Relaxed point defects in Y2Ge2O7 (P41212)

Each is one defect in a periodic cell, named by the atoms that it adds and removes. Nearby atoms may have rearranged, and its site needn't be the most stable one. Unless it was free, the lattice is the bulk crystal's, which may come from another functional.

One interstitial Ge atom (Ge17O56Y16, charge +2), loosely relaxed in r2SCAN:
89
Lattice="6.8138 6.8138 0 -6.8138 6.8138 0 0 0 12.411" pbc="T T T"
O 2.026 8.813 0.01
Ge 1.396 1.402 0.166
O -4.651 5.497 0.523
O 2.176 5.85 0.568
O -0.486 4.46 0.898
O -0.456 11.295 0.881
Y -2.577 5.784 1.424
Y 4.276 5.85 1.439
Ge 0.677 5.715 1.463
O -0.527 6.988 1.544
Ge 0.697 12.506 1.492
O -2.904 3.591 1.591
O 6.298 7.003 1.6
Ge 2.673 9.162 1.633
Y -0.822 9.166 1.666
O -2.736 10.502 1.683
Y -1.027 2.415 1.787
O 1.218 2.32 2.277
O -2.931 7.912 2.32
O 3.811 7.912 2.263
Ge -3.871 9.421 2.379
O 1.215 9.271 2.587
O 1.344 5.315 3.084
O -5.339 5.544 3.089
O -2.4 5.511 3.634
O 4.43 5.557 3.719
O -1.112 2.945 4.019
O -1.159 9.672 4.078
O -3.761 9.755 4.221
Ge -2.396 4.066 4.613
Y -2.33 7.511 4.582
Y 4.392 7.635 4.571
Ge -2.352 10.876 4.614
O -0.225 0.517 4.674
Ge -5.757 6.133 4.717
Ge 1.088 6.054 4.693
O -0.183 7.258 4.663
O 3.174 9.66 4.679
Y 0.986 9.312 4.815
Y 0.893 2.499 4.86
O 2.315 7.203 5.311
O -4.505 7.28 5.336
O 1.035 4.584 5.649
O 0.92 11.455 5.621
O -2.062 4.821 6.195
O 4.477 4.484 6.299
O 4.667 7.751 6.785
O -2.188 7.863 6.761
O 0.442 2.313 7.078
O 0.44 9.125 7.093
Y 2.537 7.795 7.611
Ge -0.666 1.038 7.708
O -6.261 6.597 7.747
O 0.484 6.616 7.733
Y -4.257 7.747 7.672
Ge -0.706 7.895 7.71
O 2.908 9.978 7.734
Ge -2.701 4.423 7.823
Y 0.82 4.467 7.859
Y 0.904 11.213 7.858
Ge 4.076 4.397 8.057
O 2.871 3.08 8.195
O -3.822 5.685 8.44
O 2.925 5.719 8.375
O -1.122 11.241 8.715
O -1.233 4.392 8.762
O -1.289 1.435 9.346
O -1.413 8.177 9.328
O 2.443 8.033 9.832
O -4.471 7.999 9.97
O 1.129 3.993 10.054
O 1.181 10.621 10.182
Ge 2.524 2.907 10.348
O 3.791 4.137 10.415
Y -4.362 5.818 10.714
Y 2.398 6.012 10.753
Ge 2.412 9.481 10.807
O -3.068 3.8 10.89
O 0.202 6.293 10.918
Ge -1.079 7.482 10.946
Ge 5.823 7.454 10.897
O 0.238 13.025 10.851
Y -0.899 4.25 10.981
Y -0.904 11.021 10.979
O -2.336 6.355 11.547
O 4.496 6.517 11.595
O -0.507 2.062 11.91
O -1.007 8.967 11.872
O 2.312 2.861 12.173

One interstitial Ge atom (Ge17O56Y16, charge +3, atomic moments summing to 0.9 μB), loosely relaxed in r2SCAN:
89
Lattice="6.8138 6.8138 0 -6.8138 6.8138 0 0 0 12.411" pbc="T T T"
O 1.993 8.805 0.016
Ge 1.136 1.213 0.312
O 2.175 5.786 0.589
O -4.726 6.241 0.661
O -0.259 11.265 0.845
O -0.485 4.47 0.916
Y -2.501 5.883 1.418
Y 4.262 5.903 1.387
O -3.03 3.711 1.537
Ge 0.688 5.705 1.51
O -0.488 6.995 1.541
O 6.357 7.053 1.553
Y -0.774 9.165 1.638
Ge 2.648 9.185 1.626
O -2.651 10.56 1.585
Ge 0.68 12.49 1.66
Y -1.117 2.524 1.805
Ge -3.859 9.404 2.027
O 1.212 2.159 2.106
O -2.837 7.962 2.245
O 3.843 7.976 2.22
O 1.221 9.226 2.614
O 1.278 5.272 3.141
O 1.406 12.204 3.219
O -2.419 5.548 3.631
O 4.44 5.603 3.63
O -1.096 2.996 4.004
O -1.157 9.707 4.039
O -3.802 9.778 3.974
Y -2.34 7.582 4.538
Ge -2.423 10.88 4.459
Ge -2.399 4.102 4.62
Y 4.386 7.647 4.577
O -0.214 0.538 4.655
O -0.195 7.273 4.695
O 3.186 9.677 4.664
Y 0.938 2.539 4.826
Ge -5.765 6.146 4.821
Ge 1.066 6.06 4.751
Y 0.98 9.345 4.834
O 2.316 7.213 5.31
O -4.495 7.315 5.331
O 1.073 4.584 5.706
O 0.94 11.461 5.705
O 4.375 4.496 6.164
O -2.052 4.819 6.211
O -2.184 7.88 6.73
O 4.673 7.726 6.775
O 0.466 2.311 7.059
O 0.45 9.11 7.112
Y 2.543 7.78 7.621
Ge -0.646 1.036 7.674
O -6.248 6.588 7.722
O 0.497 6.581 7.715
Y -4.225 7.759 7.679
Ge -0.7 7.859 7.679
Ge -2.693 4.411 7.83
O 2.911 9.969 7.763
Y 0.844 4.422 7.925
Ge 4.06 4.391 7.914
Y 0.89 11.192 7.903
O 2.897 3.085 8.237
O 2.939 5.688 8.414
O -3.808 5.678 8.46
O -1.198 11.224 8.708
O -1.227 4.37 8.783
O -1.281 1.453 9.307
O -1.434 8.122 9.291
O 2.463 8.023 9.848
O -4.438 7.963 9.966
O 1.155 3.869 10.224
O 1.173 10.637 10.203
Ge 2.567 2.805 10.509
O 3.746 4.069 10.722
Y -4.338 5.826 10.677
Y 2.403 5.973 10.75
Ge 5.799 7.468 10.85
Ge 2.392 9.472 10.812
O 0.256 13.066 10.844
O 0.215 6.266 10.875
Ge -1.055 7.472 10.91
O -3.119 3.83 10.951
Y -0.934 4.259 10.99
Y -0.925 11.039 10.975
O -2.308 6.333 11.533
O 4.517 6.476 11.558
O -0.966 8.956 11.835
O -0.679 2.081 11.932
O -4.293 9.158 12.377

O in place of one Y atom (Ge16O57Y15, charge +1, atomic moments summing to 1.7 μB), loosely relaxed in r2SCAN:
88
Lattice="6.8138 6.8138 0 -6.8138 6.8138 0 0 0 12.411" pbc="T T T"
O -4.693 5.718 0.507
O 2.25 5.745 0.561
O -0.566 11.378 0.85
O -0.512 4.648 0.933
O -0.452 8.532 1.034
O -0.556 7.134 1.245
Y -2.675 5.813 1.42
Y 4.404 5.866 1.419
O -2.886 3.643 1.536
O 3.648 3.71 1.498
Ge 0.757 5.761 1.455
Ge 2.798 9.132 1.538
Ge 0.656 12.507 1.483
O 6.387 7.078 1.56
Ge -4.213 9.06 1.6
Y -0.874 2.43 1.712
O 3.957 7.931 2.182
O -3.194 7.825 2.28
O 1.166 2.578 2.525
O 1.377 9.023 2.582
O 1.273 5.594 3.109
O 1.344 12.185 3.107
O -2.377 5.618 3.614
O 4.348 5.596 3.615
O -1.149 2.972 3.995
O -1.164 9.825 4.181
Ge -2.402 4.13 4.541
Y 4.387 7.669 4.536
Y -2.4 7.794 4.481
O 3.104 9.744 4.525
O -0.229 0.536 4.635
O -3.706 9.768 4.617
Ge -2.424 10.97 4.622
Ge -5.765 6.147 4.704
O -0.258 7.395 4.731
Y 0.957 2.585 4.781
Ge 0.999 6.193 4.773
Y 0.882 9.436 4.767
O -4.506 7.285 5.285
O 2.297 7.279 5.337
O 0.941 4.686 5.656
O 0.977 11.511 5.688
O -2.105 4.749 6.182
O 4.637 4.932 6.213
O -2.179 7.834 6.817
O 4.636 7.877 6.759
O 0.435 2.346 7.073
O 0.429 9.166 7.094
Y -4.292 7.833 7.588
Y 2.528 7.84 7.604
Ge -0.695 1.099 7.689
O -6.317 6.633 7.741
Ge -0.686 7.917 7.715
O 2.876 3.207 7.794
Ge -2.743 4.463 7.819
Ge 4.081 4.48 7.843
O 0.497 6.628 7.766
O 2.861 10.01 7.813
Y 0.852 4.438 7.884
Y 0.841 11.262 7.897
O -3.867 5.729 8.409
O 2.952 5.735 8.457
O -1.253 4.446 8.755
O -1.252 11.226 8.777
O -1.299 1.481 9.335
O -1.185 8.312 9.439
O -4.313 8.029 9.818
O 2.41 8.026 9.825
O 1.133 3.799 10.186
O 1.099 10.639 10.225
Y 2.48 5.935 10.7
Y -4.407 5.952 10.697
Ge 2.391 9.513 10.744
Ge 2.405 2.685 10.756
O -3.172 3.924 10.811
O 0.229 13.095 10.82
O 3.694 3.868 10.904
O 0.278 6.157 10.895
Ge -0.975 7.348 10.895
Ge 5.805 7.516 10.913
Y -0.991 4.172 10.954
Y -0.954 11.087 11.041
O -2.312 6.386 11.519
O 4.536 6.396 11.503
O -0.949 2.154 11.903
O -0.664 8.793 12.017
O 2.19 8.728 12.344
O -4.751 8.753 12.353

O in place of one Y atom (Ge16O57Y15, charge -1), loosely relaxed in r2SCAN:
88
Lattice="6.8138 6.8138 0 -6.8138 6.8138 0 0 0 12.411" pbc="T T T"
O -4.681 5.746 0.519
O 2.178 5.956 0.574
O -0.513 11.405 0.853
O -0.497 4.687 0.967
Y 4.345 5.742 1.444
Y -2.659 5.866 1.398
Ge 2.802 9.102 1.529
Ge 0.656 12.557 1.483
O -2.925 3.651 1.57
Ge 0.779 5.767 1.564
O 6.359 7.098 1.6
O 0.095 8.575 1.587
Ge -4.128 9.19 1.634
Y -0.842 2.428 1.694
O 3.692 3.753 1.668
O -0.372 7.21 1.789
O 3.919 7.907 2.201
O -3.28 7.778 2.27
O 1.169 2.534 2.547
O 1.248 8.858 2.518
O 1.321 12.172 3.112
O 1.375 5.465 3.19
O -2.347 5.596 3.601
O 4.419 5.617 3.679
O -1.144 2.949 4.001
O -1.114 9.815 4.241
Y -2.375 7.794 4.377
O 3.09 9.728 4.425
Ge -2.42 4.102 4.511
Y 4.42 7.676 4.525
O -3.679 9.755 4.642
Ge -2.395 10.954 4.626
O -0.213 0.522 4.698
Ge -5.75 6.131 4.712
Y 0.988 2.557 4.771
Ge 1.038 6.141 4.815
O -0.215 7.351 4.761
Y 0.914 9.402 4.816
O -4.484 7.267 5.27
O 2.329 7.265 5.344
O 0.957 4.632 5.694
O 1.008 11.49 5.699
O -2.137 4.704 6.164
O 4.637 4.9 6.244
O -2.191 7.803 6.619
O 4.654 7.883 6.754
O 0.46 2.32 7.102
O 0.413 9.128 7.093
O 0.538 6.576 7.619
Y -4.216 7.819 7.602
Ge -0.715 7.804 7.557
Y 2.55 7.807 7.616
Ge -0.678 1.073 7.699
O -6.293 6.61 7.749
O 2.884 3.192 7.819
Ge -2.751 4.436 7.811
O 2.84 9.992 7.788
Y 0.866 4.402 7.922
Ge 4.085 4.466 7.878
Y 0.824 11.24 7.913
O -3.859 5.713 8.409
O 2.961 5.732 8.481
O -1.255 4.383 8.729
O -1.247 11.163 8.801
O -1.536 7.893 9.137
O -1.369 1.384 9.32
O -4.386 8.07 9.842
O 2.361 8.067 9.811
O 1.086 3.827 10.21
O 1.11 10.709 10.198
Y -4.419 5.987 10.719
Ge 2.363 9.556 10.729
Ge 2.372 2.724 10.806
O -3.177 3.943 10.783
Y 2.413 5.998 10.758
O 0.212 6.246 10.784
Ge -1.061 7.469 10.809
O 3.608 3.97 10.877
Ge 5.778 7.526 10.948
O 0.223 13.133 10.865
Y -1.012 4.285 10.968
Y -0.989 11.018 11.11
O -2.298 6.361 11.54
O 4.492 6.446 11.551
O -0.903 8.946 11.648
O -0.966 2.211 11.88
O 2.195 8.784 12.329
O -4.776 8.827 12.404

O in place of one Y atom (Ge16O57Y15, charge -3), loosely relaxed in r2SCAN:
88
Lattice="6.8138 6.8138 0 -6.8138 6.8138 0 0 0 12.411" pbc="T T T"
O -4.646 5.745 0.506
O 2.209 5.926 0.544
O -0.522 11.423 0.803
O -0.39 4.568 0.853
O -2.788 3.675 1.401
Y 4.346 5.781 1.407
Y -2.576 5.871 1.413
Ge 0.67 12.55 1.445
Ge 0.823 5.657 1.545
O 6.349 7.085 1.516
Ge 2.783 9.232 1.519
O 3.689 3.772 1.639
Ge -4.101 9.183 1.634
Y -0.854 2.407 1.651
O -0.315 7.058 1.822
O 3.911 7.968 2.176
O -3.216 7.793 2.259
O 1.176 2.455 2.521
O 1.418 9.472 2.509
O -5.458 5.52 3.078
O 1.353 5.253 3.184
O -0.255 7.323 3.274
O -2.436 5.569 3.646
O 4.43 5.629 3.641
O -1.151 3 3.973
O -1.137 9.825 4.275
Y -2.351 7.808 4.41
Y 4.372 7.705 4.482
Ge -2.399 4.122 4.625
Y 0.947 9.386 4.581
O -3.709 9.795 4.585
Ge -2.412 10.974 4.604
O -0.245 0.567 4.683
Y 0.973 2.624 4.738
Ge -5.769 6.181 4.702
Ge 0.846 6.184 4.672
O 3.176 9.708 4.774
O 2.2 7.289 5.141
O -4.506 7.31 5.278
O -0.398 7.23 5.467
O 0.993 11.492 5.616
O 0.873 4.695 5.658
O -2.08 4.81 6.244
O 4.593 4.928 6.218
O -2.299 8.114 6.645
O 4.62 7.854 6.715
O 0.427 2.332 7.066
O 0.474 9.13 7.096
Ge -0.694 7.761 7.347
Y 2.495 7.847 7.544
Ge -0.696 1.058 7.632
Y -4.23 7.864 7.602
O -6.313 6.595 7.675
O 2.828 3.247 7.828
O 0.593 6.605 7.822
O 2.874 10.015 7.832
Y 0.84 11.212 7.843
Y 0.851 4.448 7.875
Ge -2.735 4.465 7.868
Ge 4.079 4.478 7.859
O -3.87 5.743 8.398
O 3.001 5.774 8.46
O -1.23 4.385 8.76
O -1.237 11.148 8.755
O -1.557 7.746 8.998
O -1.35 1.366 9.268
O -4.395 8.082 9.84
O 2.396 8.082 9.759
O 1.098 3.846 10.197
O 1.133 10.728 10.166
O -3.159 3.956 10.705
Y -4.397 5.985 10.709
Y 2.408 6.029 10.716
Ge -1.06 7.447 10.682
Ge 2.38 9.56 10.697
Ge 2.377 2.744 10.793
O 3.624 3.978 10.839
O 0.222 6.241 10.817
O 0.243 13.126 10.825
Ge 5.79 7.511 10.893
Y -0.994 4.28 10.991
Y -0.969 11.015 11.069
O -2.282 6.375 11.521
O 4.502 6.44 11.498
O -0.854 8.939 11.494
O -0.932 2.186 11.823
O 2.261 8.786 12.289
O -4.737 8.832 12.391

O in place of one Y atom (Ge16O57Y15, charge -5), loosely relaxed in r2SCAN:
88
Lattice="6.8138 6.8138 0 -6.8138 6.8138 0 0 0 12.411" pbc="T T T"
O 2.92 3.826 0.196
O -4.703 5.546 0.531
O 2.063 6.292 0.666
O -0.639 11.375 0.801
O -0.339 4.557 0.876
Ge 0.6 12.467 1.438
Y 4.183 5.644 1.474
Y -2.611 5.88 1.473
O 6.375 7.063 1.507
Ge -4.027 9.298 1.541
O -2.804 3.64 1.597
Ge 0.61 5.944 1.597
Ge 2.807 9.141 1.624
Y -0.821 2.414 1.705
O -0.736 7 1.87
O 4.001 7.913 2.207
O -3.325 7.803 2.299
O 1.229 2.547 2.466
O -3.009 10.508 2.497
O 1.43 9.056 2.642
O 1.238 12.133 3.098
O 1.394 5.496 3.166
O -2.464 5.543 3.734
O 4.573 5.688 3.663
O -1.081 2.973 4.029
Y -2.303 7.786 4.316
O -1.085 9.772 4.328
Ge -2.472 10.872 4.369
Y 4.461 7.655 4.548
O -0.156 0.534 4.705
Y 1.069 2.517 4.718
Ge -2.341 4.081 4.675
Ge -5.721 6.103 4.697
Y 0.983 9.369 4.682
Ge 1.097 6.103 4.814
O 3.225 9.677 4.8
O -0.17 7.304 4.883
O -3.645 9.613 4.857
O -4.443 7.205 5.268
O 2.388 7.208 5.37
O 0.999 4.588 5.691
O 1.057 11.463 5.687
O 4.507 4.889 6.08
O -1.954 4.688 6.311
O -2.136 7.754 6.611
O 4.718 7.81 6.798
O 0.489 2.299 7.109
O 0.53 9.076 7.136
Ge -0.638 7.761 7.507
O 0.603 6.524 7.632
Y -4.137 7.846 7.62
Ge -0.607 1.028 7.721
O 2.915 3.194 7.708
Y 2.597 7.787 7.653
Ge 4.125 4.468 7.774
O -6.186 6.598 7.755
Ge -2.645 4.426 7.94
O 2.962 9.969 7.886
Y 0.951 11.215 7.893
Y 0.962 4.359 7.955
O -3.772 5.717 8.452
O 2.993 5.717 8.452
O -1.133 11.248 8.605
O -1.133 4.337 8.819
O -1.456 7.836 9.107
O 5.496 8.128 9.338
O -4.343 8.137 9.813
O 2.444 8.017 9.89
O 1.14 10.67 10.151
O 1.179 3.787 10.337
O 3.792 3.854 10.278
O -3.118 3.959 10.72
O 0.273 6.221 10.737
Ge 2.418 9.563 10.748
Y -4.372 6.141 10.816
Ge -0.999 7.441 10.798
Y 2.443 5.824 10.858
O 0.238 13.094 10.862
Ge 2.562 2.746 10.994
Ge 5.781 7.469 10.982
Y -0.975 10.995 11.007
Y -0.935 4.264 11.066
O -2.217 6.324 11.541
O 4.498 6.363 11.545
O -0.86 8.939 11.602
O -0.958 2.155 11.885
O -4.462 8.317 12.335
O 2.18 8.977 12.388

O in place of one Y atom (Ge16O57Y15, charge -2, atomic moments summing to 0.9 μB), loosely relaxed in r2SCAN:
88
Lattice="6.8138 6.8138 0 -6.8138 6.8138 0 0 0 12.411" pbc="T T T"
O -4.71 5.705 0.485
O 2.166 5.933 0.581
O -0.469 4.589 0.866
O -0.553 11.405 0.863
Y -2.703 5.832 1.381
O -2.852 3.647 1.51
Ge 0.738 5.701 1.51
Y 4.332 5.767 1.451
O -0.555 7.075 1.467
Ge 0.648 12.53 1.485
O 3.693 3.752 1.614
O 6.358 7.081 1.599
Ge -4.146 9.197 1.615
Ge 2.748 9.179 1.587
Y -0.876 2.41 1.673
O -3.322 7.773 2.247
O 3.912 7.943 2.207
O 1.153 2.574 2.519
O -0.463 7.756 2.64
O 1.356 9.333 2.568
O -5.418 5.458 3.097
O 1.191 5.543 3.192
O -2.304 5.627 3.599
O 4.391 5.636 3.681
O -1.098 3.001 3.994
Y -2.369 7.863 4.328
O -1.101 9.853 4.303
Y 4.423 7.727 4.514
Ge -2.335 4.167 4.574
O -3.683 9.801 4.568
O -0.212 0.543 4.687
Ge -5.73 6.17 4.708
Y 0.998 9.447 4.686
O 3.216 9.772 4.679
Ge -2.391 10.988 4.65
Y 1.003 2.572 4.758
Ge 1.013 6.166 4.866
O -0.274 7.33 5.115
O -4.474 7.317 5.259
O 2.331 7.295 5.282
O 1.029 4.631 5.7
O 1.031 11.517 5.67
O -2.026 4.824 6.21
O 4.613 4.925 6.265
O -2.24 7.978 6.565
O 4.665 7.856 6.751
O 0.461 2.326 7.091
O 0.471 9.132 7.096
Ge -0.685 7.782 7.364
O 0.577 6.569 7.609
Y -4.181 7.833 7.607
Y 2.547 7.835 7.599
Ge -0.66 1.061 7.681
O -6.274 6.601 7.729
O 2.878 3.209 7.847
Ge -2.718 4.454 7.814
O 2.883 10.009 7.776
Y 0.871 4.407 7.933
Ge 4.089 4.474 7.905
Y 0.844 11.218 7.889
O -3.847 5.716 8.396
O 2.975 5.748 8.503
O -1.237 4.358 8.746
O -1.23 11.161 8.8
O -1.542 7.758 8.984
O -1.355 1.367 9.303
O -4.37 8.057 9.838
O 2.376 8.071 9.805
O 1.088 3.806 10.205
O 1.132 10.719 10.189
Y -4.419 5.963 10.692
O 0.213 6.207 10.741
Ge -1.071 7.424 10.676
Ge 2.378 2.714 10.795
O -3.174 3.925 10.78
Y 2.415 6.003 10.754
Ge 2.356 9.542 10.762
O 3.614 3.959 10.864
Ge 5.777 7.498 10.926
O 0.224 13.111 10.851
Y -1.014 4.248 10.974
Y -0.978 10.998 11.114
O -2.298 6.353 11.493
O 4.49 6.43 11.546
O -0.835 8.916 11.478
O -0.955 2.172 11.861
O -4.771 8.802 12.384
O 2.197 8.775 12.351

O in place of one Y atom (Ge16O57Y15, charge -4, atomic moments summing to 0.9 μB), loosely relaxed in r2SCAN:
88
Lattice="6.8138 6.8138 0 -6.8138 6.8138 0 0 0 12.411" pbc="T T T"
O 2.709 4.349 0.267
O -4.709 5.646 0.491
O 2.01 6.384 0.723
O -0.616 11.404 0.804
O -0.371 4.592 0.883
Ge 0.612 12.508 1.436
Y 4.223 5.74 1.474
Y -2.648 5.901 1.47
O 6.378 7.096 1.525
O -2.827 3.662 1.576
Ge 0.549 5.965 1.645
Ge 2.794 9.159 1.633
Y -0.84 2.451 1.708
Ge -4.027 9.339 1.661
O -0.788 7.034 1.91
O 4.003 7.948 2.226
O -3.403 7.793 2.343
O -2.921 10.514 2.41
O 1.209 2.617 2.486
O 1.406 9.076 2.632
O 1.291 12.169 3.072
O 1.365 5.483 3.178
O -2.469 5.541 3.725
O 4.551 5.684 3.672
O -1.079 2.968 4.025
Y -2.287 7.772 4.309
O -1.075 9.764 4.32
Ge -2.441 10.876 4.381
Y 4.468 7.665 4.556
O -0.152 0.523 4.694
Y 1.054 2.513 4.74
Ge -2.344 4.076 4.656
Ge -5.71 6.1 4.686
Y 0.993 9.345 4.688
Ge 1.101 6.091 4.832
O -3.648 9.638 4.801
O 3.225 9.67 4.782
O -0.165 7.29 4.894
O -4.441 7.208 5.276
O 2.397 7.197 5.373
O 1.029 4.573 5.704
O 1.057 11.452 5.663
O 4.535 4.862 6.096
O -1.932 4.665 6.291
O -2.14 7.748 6.592
O 4.72 7.792 6.801
O 0.51 2.271 7.108
O 0.516 9.057 7.135
Ge -0.649 7.74 7.501
O 0.6 6.509 7.627
Y -4.137 7.79 7.575
Ge -0.601 1.009 7.718
O -6.202 6.56 7.747
Y 2.598 7.752 7.656
O 2.942 3.143 7.806
Ge 4.132 4.441 7.768
Y 0.945 4.349 7.942
Ge -2.644 4.383 7.9
O 2.951 9.938 7.859
Y 0.926 11.178 7.863
O -3.777 5.673 8.408
O 3.006 5.671 8.484
O -1.16 11.177 8.658
O -1.148 4.317 8.809
O -1.495 7.785 9.091
O -1.296 1.32 9.335
O -4.399 8.005 9.818
O 2.423 7.993 9.875
O 1.19 10.689 10.152
O 1.162 3.743 10.253
O 3.788 3.8 10.524
O -3.102 3.903 10.726
Y -4.361 5.946 10.728
O 0.267 6.173 10.723
Ge 2.42 9.516 10.748
Ge 2.485 2.658 10.807
Ge -0.993 7.409 10.775
Y 2.444 5.818 10.889
O 0.257 13.079 10.858
Ge 5.811 7.47 10.973
Y -0.912 10.98 11.034
Y -0.941 4.251 11.06
O -2.245 6.328 11.519
O 4.509 6.401 11.549
O -0.737 8.911 11.548
O -0.868 2.154 11.883
O -4.315 8.65 12.397
O 2.209 8.933 12.388

O in place of one Ge atom (Ge15O57Y16, charge +2), loosely relaxed in r2SCAN:
88
Lattice="6.8138 6.8138 0 -6.8138 6.8138 0 0 0 12.411" pbc="T T T"
O -4.765 8.836 0.025
O 2.121 5.818 0.508
O -4.673 5.802 0.599
O -0.419 4.482 0.875
O -0.438 11.321 0.882
Y 4.234 5.805 1.425
O -2.867 3.588 1.49
Y -2.57 5.763 1.484
Ge 0.672 5.753 1.498
O -0.533 7.027 1.454
Ge 2.738 9.137 1.545
O -2.885 10.42 1.545
O 6.271 7.012 1.619
Y -0.856 9.209 1.641
Ge 0.673 12.566 1.561
Y -0.841 2.393 1.696
Ge -4.083 9.154 1.67
O 3.824 7.889 2.224
O -2.953 7.894 2.253
O 1.247 9.293 2.45
O 1.254 2.391 2.591
O 1.377 5.404 3.099
O -5.411 5.446 3.169
O -2.36 5.554 3.68
O 4.411 5.556 3.653
O -1.087 9.797 3.948
O -1.069 2.96 4.007
O -0.145 7.389 4.483
Y -2.308 7.664 4.474
Y 4.475 7.65 4.507
Ge -2.334 4.076 4.621
O 3.217 9.678 4.644
Ge -2.345 10.898 4.599
Ge 1.076 6.149 4.7
Y 1.043 9.398 4.659
O -3.581 9.647 4.707
O -0.117 0.546 4.784
Y 1.026 2.598 4.804
Ge -5.689 6.127 4.798
O 2.358 7.249 5.285
O -4.351 7.171 5.443
O 1.002 4.7 5.699
O 0.979 11.445 5.71
O -2.056 4.772 6.241
O 4.747 4.755 6.236
O 4.684 7.808 6.753
O -1.737 7.866 6.783
O 0.464 9.071 7.011
O 0.477 2.338 7.105
O 0.284 6.773 7.294
Y 2.578 7.844 7.534
O -0.538 7.899 7.521
Y -4.165 7.781 7.627
Ge -0.652 1.073 7.692
Ge -2.751 4.437 7.848
Ge 4.03 4.461 7.842
O -6.203 6.663 7.821
O 2.801 10.025 7.764
O 2.871 3.142 7.866
Y 0.792 4.399 7.899
Y 0.794 11.27 7.911
O 2.811 5.704 8.369
O -3.842 5.719 8.478
O -1.261 4.344 8.772
O -1.301 11.246 8.793
O -1.348 1.404 9.303
O -2.463 8.059 9.535
O 2.382 8.061 9.739
O -3.863 8.069 10.055
O 1.092 3.763 10.208
O 1.067 10.658 10.214
O 0.065 6.395 10.52
Y 2.35 6.091 10.746
Ge 2.329 9.493 10.736
O -3.207 3.872 10.792
Y -4.413 5.818 10.813
O 0.275 13.179 10.83
Ge 2.429 2.859 10.938
O 3.625 4.093 10.898
Ge -1.266 7.459 10.944
Ge 5.779 7.535 10.918
Y -1.039 4.22 11.007
Y -0.997 11.168 11.021
O 4.51 6.427 11.513
O -2.336 6.232 11.644
O -1.048 8.986 11.755
O -0.954 2.169 11.888
O 2.106 8.718 12.327

O in place of one Ge atom (Ge15O57Y16, charge -2), loosely relaxed in r2SCAN:
88
Lattice="6.8138 6.8138 0 -6.8138 6.8138 0 0 0 12.411" pbc="T T T"
O 1.961 2.079 0.033
O 1.941 8.976 0.032
O 2.099 5.877 0.412
O -4.731 5.842 0.554
O -0.457 4.504 0.899
O -0.488 11.337 0.882
Y -2.627 5.812 1.442
Ge 0.661 5.81 1.398
Y 4.158 5.826 1.366
O -2.911 10.439 1.537
Ge 0.629 12.584 1.528
O -2.88 3.624 1.6
O -0.578 7.039 1.558
O 6.228 7.031 1.625
Ge -4.127 9.186 1.637
Y -0.865 9.222 1.578
Ge 2.704 9.192 1.624
Y -0.854 2.408 1.689
O -3.005 7.919 2.236
O 3.791 7.903 2.22
O 1.209 9.273 2.529
O 1.234 2.42 2.611
O 1.474 5.497 2.982
O -5.384 5.497 3.114
O 4.415 5.538 3.616
O -2.37 5.533 3.674
O -1.073 9.776 3.916
O -1.066 2.911 4.021
O -0.15 7.306 4.49
Y 4.485 7.613 4.533
Y -2.32 7.666 4.476
Ge -2.33 4.046 4.606
Ge 1.098 6.085 4.629
O 3.211 9.651 4.586
Ge -2.309 10.89 4.587
O -0.124 0.463 4.715
Y 1.036 9.3 4.732
O -3.589 9.683 4.674
Ge -5.649 6.089 4.798
Y 1.05 2.463 4.874
O 2.371 7.15 5.308
O -4.351 7.18 5.405
O 0.873 4.632 5.589
O 1.037 11.372 5.641
O -2.075 4.75 6.235
O -1.992 11.627 6.18
O -1.796 8.386 6.581
O 4.727 7.993 6.688
O 0.513 8.893 6.957
O 0.552 2.163 7.088
O -0.556 7.917 7.176
Ge -0.656 0.985 7.709
Y 2.681 7.723 7.673
O 2.854 3.444 7.841
Y 0.653 4.313 7.849
Ge -2.829 4.455 7.843
O 2.806 9.976 7.757
O 0.255 13.154 7.77
Ge 4.248 4.526 7.87
Y -3.691 7.986 7.886
Y 0.797 11.098 7.879
O -3.96 5.728 8.38
O 1.409 6.151 8.372
O 3.979 6.07 8.658
O -1.182 10.683 8.742
O -1.365 4.438 8.793
O -1.212 1.552 9.322
O -2.101 7.787 9.322
O -4.726 8.12 9.855
O 2.528 8.157 9.892
O 0.969 3.889 10.218
O 1.06 10.725 10.224
Y 2.267 6.005 10.483
Y -4.509 6.01 10.719
Ge 2.223 2.771 10.808
O 3.516 3.954 10.818
Ge -1.301 7.494 10.829
Ge 2.319 9.603 10.818
O -3.247 4.013 10.863
O 0.055 6.372 10.927
Ge 5.668 7.532 10.901
Y -1.105 11.119 10.927
O 0.113 13.114 10.909
Y -1.079 4.315 11.017
O 4.417 6.411 11.53
O -2.445 6.37 11.683
O -1.082 9.003 11.754
O -1.091 2.173 11.905
